Relaxed surfaces of LiBiO3 (C2/m)

Miller indices refer to the conventional cell with roughly a = 5.5 Å, b = 9.5 Å, c = 9.9 Å, beta = 99.4°. A slab's termination, or an adsorbate's site, needn't be the most stable one. Unless it was free, the lattice is the bulk crystal's, which may come from another functional.

A (001) slab (8 Bi, 8 Li and 24 O atoms), relaxed in r2SCAN+rVV10:
40
Lattice="5.4511 0 0 2.7256 4.8659 0 0 0 33.6498" pbc="T T F"
Li 3.445 0.039 8.162
O 1.504 0.038 8.521
O 4.396 1.748 8.51
O 7.12 3.195 8.513
Bi 6.163 1.652 9.636
Bi 3.437 3.288 9.636
O 2.491 1.749 10.734
O 5.215 3.189 10.735
O 5.367 0.037 10.802
Li 3.362 0.035 11.249
Li 0.065 0.035 12.777
O 3.527 0.031 13.214
O 6.351 1.766 13.238
O 3.628 3.171 13.239
Bi 2.687 1.635 14.339
Bi 5.411 3.297 14.349
O 1.917 0.035 15.486
O 4.349 1.963 15.593
O 7.077 2.957 15.597
Li 6.158 1.482 16.806
Li 3.421 3.384 16.844
O 2.502 1.908 18.053
O 5.23 2.903 18.057
O 7.662 4.831 18.163
Bi 4.168 1.568 19.301
Bi 6.892 3.231 19.31
O 5.951 1.695 20.411
O 3.228 3.1 20.412
O 6.052 4.835 20.436
Li 4.062 4.831 20.873
Li 6.217 4.831 22.401
O 4.212 4.829 22.847
O 4.364 1.677 22.915
O 7.088 3.117 22.915
Bi 6.142 1.578 24.014
Bi 3.416 3.214 24.014
O 2.459 1.671 25.137
O 5.183 3.118 25.14
O 8.075 4.828 25.129
Li 6.134 4.827 25.488

A (001) slab (8 Bi, 8 Li and 24 O atoms), relaxed in r2SCAN+rVV10:
40
Lattice="5.4511 0 0 2.7256 4.8659 0 0 0 32.059" pbc="T T F"
Li 5.443 0 7.382
O 6.337 1.735 7.632
O 3.612 3.131 7.632
O 3.535 0 7.692
Bi 2.666 1.594 8.76
Bi 5.392 3.271 8.76
O 1.85 0 9.897
O 4.335 1.942 10.006
O 7.061 2.924 10.006
Li 6.15 1.458 11.23
Li 3.424 3.408 11.23
O 2.506 1.933 12.457
O 5.231 2.933 12.457
O 4.94 0 12.56
Bi 4.171 1.601 13.705
Bi 6.896 3.265 13.705
O 3.331 0 14.834
O 5.959 1.723 14.806
O 3.233 3.142 14.806
Li 1.354 0 15.235
Li 3.475 0 16.824
O 1.498 0 17.225
O 4.321 1.723 17.253
O 7.047 3.142 17.253
Bi 6.109 1.601 18.354
Bi 3.384 3.265 18.354
O 5.34 0 19.499
O 2.324 1.933 19.602
O 5.049 2.933 19.602
Li 4.13 1.458 20.829
Li 6.856 3.408 20.829
O 5.945 1.942 22.053
O 3.219 2.924 22.053
O 2.98 0 22.162
Bi 2.163 1.594 23.299
Bi 4.889 3.271 23.299
O 1.294 0 24.367
O 3.943 1.735 24.427
O 6.668 3.131 24.427
Li 4.837 0 24.677

A (001) slab (12 Bi, 12 Li and 36 O atoms), relaxed in r2SCAN+rVV10 with the first 22 atoms held:
60
Lattice="5.4511 0 0 2.7256 4.8659 0 0 0 43.2447" pbc="T T F"
Li 6.152 1.468 16.825
Li 3.427 3.398 16.825
O 2.507 1.934 18.051
O 5.232 2.932 18.051
O 4.943 0 18.155
Bi 4.173 1.601 19.3
Bi 6.898 3.265 19.3
O 3.331 0 20.427
O 5.961 1.724 20.4
O 3.235 3.142 20.4
Li 1.356 0 20.827
Li 3.473 0 22.418
O 1.498 0 22.817
O 4.319 1.724 22.845
O 7.045 3.142 22.845
Bi 6.108 1.601 23.945
Bi 3.382 3.265 23.945
O 5.337 0 25.09
O 2.322 1.934 25.193
O 5.048 2.932 25.193
Li 4.128 1.468 26.42
Li 6.853 3.398 26.42
Li 3.444 0.026 8.166
O 1.502 0.025 8.525
O 4.395 1.735 8.516
O 7.12 3.182 8.517
Bi 6.162 1.64 9.641
Bi 3.436 3.276 9.641
O 2.489 1.738 10.74
O 5.214 3.178 10.74
O 5.366 0.025 10.807
Li 3.36 0.024 11.254
Li 0.063 0.023 12.781
O 3.524 0.021 13.219
O 6.349 1.754 13.243
O 3.626 3.16 13.245
Bi 2.683 1.624 14.346
Bi 5.411 3.287 14.354
O 1.914 0.023 15.492
O 4.348 1.954 15.598
O 7.077 2.952 15.6
O 5.929 1.914 27.645
O 3.207 2.912 27.647
O 5.641 4.843 27.752
Bi 2.144 1.579 28.891
Bi 4.871 3.242 28.898
O 3.928 1.706 29.999
O 6.657 3.112 30.002
O 4.03 4.844 30.025
Li 7.492 4.843 30.464
Li 4.194 4.842 31.99
O 7.639 4.841 32.437
O 2.34 1.688 32.505
O 5.065 3.128 32.505
Bi 4.118 1.59 33.604
Bi 6.844 3.226 33.603
O 5.886 1.684 34.728
O 3.16 3.131 34.728
O 6.053 4.841 34.72
Li 4.111 4.84 35.078
